Relaxed structures from a DFT study of an interstitial N2 molecule in amorphous Ga-Zn oxide (Ga:Zn = 5:1)

They can include metastable forms and reference structures, such as a clean host or a free molecule. Learned potentials proposed many of the starting structures, and made any amorphous part.

A periodic cell (Ga60N2O102Zn12), relaxed in r2SCAN:
176
Lattice="12.803 0 0 0 12.803 0 0 0 12.803" pbc="T T T"
O 0.429 2.103 0.087
O 7.761 9.18 0.132
Zn 11.851 10.646 0.109
Ga 9.555 3.152 0.289
Ga 3.988 7.233 0.288
Ga 2.459 9.958 0.253
O 10.113 1.433 0.43
O 7.751 6.326 0.4
O 5.38 0.195 0.531
O 9.087 11.748 0.631
Ga 2.17 2.19 0.76
O 11.037 4.231 0.79
O 5.546 4.181 0.92
O 10.536 9.309 0.895
Ga 7.209 12.477 0.946
O 0.033 7.334 0.986
Ga 5.866 2.11 1.099
O 2.305 0.366 1.339
O 11.947 12.264 1.287
Ga 7.117 7.786 1.356
O 1.066 10.495 1.375
O 3.871 10.527 1.388
Ga 7.108 4.986 1.47
O 5.265 8.112 1.488
Ga 3.995 12.364 1.544
O 8.335 3.617 1.604
Zn 1.205 5.822 1.559
Ga 8.77 10.132 1.67
O 3.155 6.142 1.754
Ga 10.202 12.708 1.812
O 7.322 1.29 2.018
Ga 11.529 8.127 1.967
O 4.35 2.243 2.126
O 1.928 3.398 2.142
Zn 3.868 4.207 2.131
Ga 0.774 12.398 2.191
O 7.008 11.179 2.253
Ga 10.982 5.019 2.48
O 8.196 8.644 2.64
O 10.383 6.803 2.696
O 7.007 6.163 2.827
Ga 4.504 9.232 2.781
O 12.739 5.249 2.93
O 9.816 11.102 2.929
Ga 8.644 2.375 3.008
Ga 1.258 9.613 3.047
O 0.108 1.164 3.141
O 9.983 1.067 3.214
O 2.774 8.614 3.227
O 4.582 12.617 3.278
O 12.518 8.73 3.418
Ga 1.235 2.573 3.64
O 10.096 3.877 3.551
Ga 3.41 6.65 3.585
Ga 4.337 1.539 3.824
Ga 9.188 7.658 3.844
O 1.246 11.394 3.75
Ga 6.132 11.678 3.816
O 4.292 4.966 3.867
O 4.908 7.67 4.161
O 5.195 10.143 4.273
Ga 11.397 0.919 4.452
Ga 6.385 6.563 4.475
O 2.777 2.152 4.575
Ga 0.325 5.253 4.717
O 1.935 6.197 4.693
Ga 9.799 10.67 4.687
O 8.167 2.729 4.769
O 10.234 8.847 4.899
O 5.42 2.49 4.956
O 6.633 0.011 5.148
O 0.496 3.47 5.081
O 8.005 7.203 5.122
Ga 9.77 3.559 5.335
Zn 12.012 8.085 5.273
O 10.854 12.03 5.349
Ga 1.438 12.271 5.343
Ga 4.76 4.179 5.463
O 8.203 10.568 5.617
O 0.084 0.691 5.655
O 10.938 2.204 5.744
O 3.067 0.045 5.839
O 11.971 6.144 5.804
Ga 4.661 9.053 5.798
Ga 6.966 1.842 5.881
O 5.898 5.547 5.947
O 0.929 8.473 6.17
Ga 2.115 7.048 6.308
Zn 8.049 8.734 6.328
Ga 3.067 1.971 6.5
O 3.834 7.51 6.543
Ga 12.653 2.416 6.617
O 9.619 4.806 6.617
O 3.329 10.226 6.551
Ga 7.393 11.89 6.654
O 3.55 3.799 6.788
O 6.133 8.489 6.833
O 0.681 11.319 6.782
Ga 11.788 12.151 6.938
O 8.082 0.778 7.046
Ga 1.644 9.826 7.182
Ga 3.977 12.04 7.21
O 6.592 3.118 7.3
Ga 5.532 6.744 7.374
O 5.659 11.324 7.377
O 1.51 1.846 7.49
Ga 11.248 5.356 7.451
O 4.414 1.192 7.58
O 12.293 3.816 7.804
Zn 8.025 4.45 7.791
O 1.659 6.179 7.839
O 9.122 8.616 8.026
O 12.063 0.727 8.225
O 7.195 6.202 8.239
O 10.904 11.136 8.291
Zn 3.094 4.837 8.367
O 7.923 11.236 8.416
O 11.747 7.059 8.457
Ga 5.514 2.305 8.561
Ga 1.253 0.395 8.747
O 2.831 11.953 8.732
Ga 8.368 1.187 8.825
O 8.974 2.91 8.817
O 4.5 6.158 8.822
Ga 0.708 7.327 8.88
O 1.152 9.172 8.872
Ga 9.405 10.246 8.853
Ga 6.291 10.52 8.929
Ga 7.898 7.659 9.024
N 4.063 9.168 9.067
O 10.26 5.209 9.185
Zn 0.395 3.179 9.417
O 6.633 1.138 9.499
N 3.515 8.45 9.685
O 6.693 8.878 9.654
Ga 11.343 12.429 9.652
O 0.363 11.879 9.759
O 9.559 0.315 9.926
O 4.543 3.213 9.866
O 2.046 4.147 9.885
Ga 10.631 6.812 9.945
O 1.447 1.585 10.142
Ga 10.085 3.602 10.055
Ga 1.042 10.332 10.334
Ga 3.743 11.782 10.371
Ga 5.089 6.378 10.521
O 8.847 7.191 10.539
O 5.434 11.047 10.497
Ga 3.067 2.281 10.551
O 1.046 6.86 10.641
O 9.351 10.264 10.715
O 4.141 0.674 10.848
O 11.741 3.226 10.808
O 6.279 5.063 10.948
Ga 5.995 0.712 11.211
Ga 2.035 5.371 11.222
Zn 8.046 5.611 11.434
O 2.549 10.81 11.377
O 9.059 3.951 11.55
O 11.192 7.492 11.501
Ga 9.201 12.013 11.469
O 11.184 12.117 11.542
Zn 6.361 9.334 11.553
O 5.227 7.762 11.712
O 0.144 9.579 11.71
Ga 5.125 3.843 11.757
O 3.771 5.655 11.771
Zn 9.536 8.665 11.932
O 7.431 12.546 11.866
Ga 0.171 7.755 12.029
O 6.213 2.346 12.096
O 3.311 2.921 12.296
Zn 11.88 0.842 12.511
Ga 12.431 3.709 12.48
O 0.933 4.955 12.607
O 2.469 8.193 12.731

A periodic cell (Ga60N2O102Zn12), relaxed in HSE06:
176
Lattice="12.803 0 0 0 12.803 0 0 0 12.803" pbc="T T T"
O 0.429 2.103 0.081
O 7.755 9.177 0.127
Zn 11.837 10.655 0.099
Ga 9.556 3.162 0.299
Ga 3.985 7.238 0.291
Ga 2.461 9.966 0.257
O 10.108 1.443 0.439
O 7.738 6.32 0.408
O 5.384 0.198 0.55
O 9.084 11.752 0.63
Ga 2.162 2.183 0.756
O 11.042 4.229 0.796
O 5.551 4.171 0.924
O 10.535 9.314 0.896
Ga 7.209 12.48 0.95
O 0.009 7.336 0.96
Ga 5.871 2.105 1.107
O 2.31 0.367 1.346
O 11.948 12.268 1.289
Ga 7.111 7.787 1.351
O 1.076 10.505 1.381
O 3.87 10.536 1.392
Ga 7.104 4.983 1.481
Zn 1.199 5.849 1.544
O 5.263 8.116 1.489
O 8.335 3.619 1.613
Ga 3.999 12.368 1.557
Ga 8.767 10.135 1.665
O 3.152 6.148 1.761
Ga 10.201 12.705 1.813
O 7.335 1.293 2.011
Ga 11.527 8.132 1.962
O 4.37 2.242 2.144
O 1.938 3.373 2.147
Zn 3.866 4.201 2.133
Ga 0.778 12.393 2.192
O 7.014 11.188 2.257
Ga 10.989 5.024 2.482
O 8.2 8.64 2.623
O 10.388 6.807 2.695
O 6.988 6.162 2.827
Ga 4.495 9.23 2.778
O 12.743 5.259 2.926
O 9.805 11.107 2.927
Ga 8.651 2.368 3.007
Ga 1.261 9.62 3.047
O 9.999 1.071 3.208
O 0.121 1.151 3.155
O 2.772 8.621 3.229
O 4.585 12.618 3.288
O 12.527 8.726 3.404
O 10.095 3.888 3.549
Ga 1.252 2.555 3.644
Ga 3.412 6.643 3.587
Ga 4.35 1.539 3.834
Ga 9.191 7.67 3.834
O 1.243 11.394 3.754
Ga 6.129 11.673 3.818
O 4.273 4.957 3.873
O 4.902 7.664 4.159
O 5.194 10.134 4.269
Ga 11.404 0.916 4.453
Ga 6.385 6.573 4.476
O 2.788 2.136 4.587
Ga 0.338 5.25 4.707
O 1.937 6.205 4.697
Ga 9.801 10.676 4.684
O 8.182 2.713 4.768
O 10.241 8.855 4.878
O 5.43 2.491 4.964
O 6.64 0.004 5.147
O 0.512 3.47 5.068
O 8.007 7.215 5.104
Ga 9.778 3.556 5.326
Zn 12.017 8.08 5.263
O 10.859 12.031 5.35
Ga 1.433 12.269 5.346
Ga 4.758 4.176 5.462
O 8.216 10.573 5.624
O 0.084 0.687 5.66
O 10.956 2.213 5.73
O 11.982 6.135 5.795
Ga 4.657 9.05 5.798
O 3.057 0.035 5.854
Ga 6.974 1.84 5.881
O 5.889 5.55 5.938
O 0.928 8.475 6.178
Ga 2.115 7.057 6.307
Zn 8.047 8.736 6.324
Ga 3.068 1.964 6.51
O 3.834 7.509 6.537
Ga 12.667 2.422 6.603
O 9.632 4.792 6.617
O 3.328 10.219 6.564
Ga 7.39 11.888 6.654
O 3.558 3.79 6.792
O 6.13 8.481 6.821
O 0.675 11.312 6.775
Ga 11.79 12.149 6.94
O 8.073 0.773 7.053
Ga 1.64 9.828 7.184
Ga 3.971 12.034 7.218
O 6.601 3.106 7.306
Ga 11.26 5.349 7.442
Ga 5.531 6.741 7.369
O 5.655 11.325 7.381
O 1.506 1.835 7.485
O 4.414 1.188 7.583
O 12.309 3.815 7.792
Zn 8.031 4.447 7.788
O 1.663 6.201 7.842
O 9.113 8.618 8.031
O 12.064 0.713 8.231
O 7.194 6.203 8.227
O 10.901 11.134 8.29
Zn 3.089 4.848 8.361
O 11.746 7.057 8.447
O 7.917 11.227 8.408
Ga 5.514 2.3 8.559
O 2.831 11.96 8.741
Ga 1.248 0.396 8.751
Ga 8.369 1.195 8.825
O 8.976 2.913 8.838
O 4.507 6.159 8.822
Ga 9.4 10.249 8.848
Ga 0.7 7.335 8.88
O 1.149 9.177 8.875
Ga 6.291 10.521 8.928
Ga 7.886 7.659 9.018
N 4.051 9.148 9.075
O 10.286 5.203 9.182
Zn 0.402 3.187 9.418
O 6.638 1.146 9.503
O 6.69 8.88 9.645
Ga 11.338 12.421 9.649
N 3.501 8.442 9.692
O 0.361 11.881 9.764
O 9.552 0.303 9.917
O 4.549 3.196 9.876
O 2.048 4.161 9.886
Ga 10.617 6.819 9.921
O 1.465 1.592 10.131
Ga 10.09 3.612 10.065
Ga 1.044 10.337 10.336
Ga 3.744 11.78 10.374
Ga 5.072 6.365 10.529
O 8.838 7.176 10.521
O 5.425 11.032 10.488
Ga 3.081 2.27 10.559
O 1.029 6.867 10.643
O 9.346 10.271 10.707
O 11.745 3.235 10.811
O 4.155 0.665 10.857
O 6.264 5.06 10.961
Ga 6.005 0.722 11.211
Ga 2.024 5.38 11.221
Zn 8.034 5.609 11.442
O 2.551 10.809 11.376
O 11.174 7.522 11.466
Zn 6.345 9.326 11.546
Ga 9.193 12.014 11.462
O 11.173 12.126 11.537
O 9.071 3.961 11.559
O 5.222 7.75 11.713
O 0.148 9.59 11.713
Ga 5.128 3.831 11.765
O 3.754 5.663 11.775
Zn 9.521 8.671 11.921
O 7.425 12.543 11.87
Ga 0.138 7.768 12.011
O 6.214 2.341 12.107
O 3.317 2.907 12.301
Zn 11.864 0.848 12.525
Ga 12.432 3.709 12.483
O 0.932 4.951 12.605
O 2.477 8.204 12.749
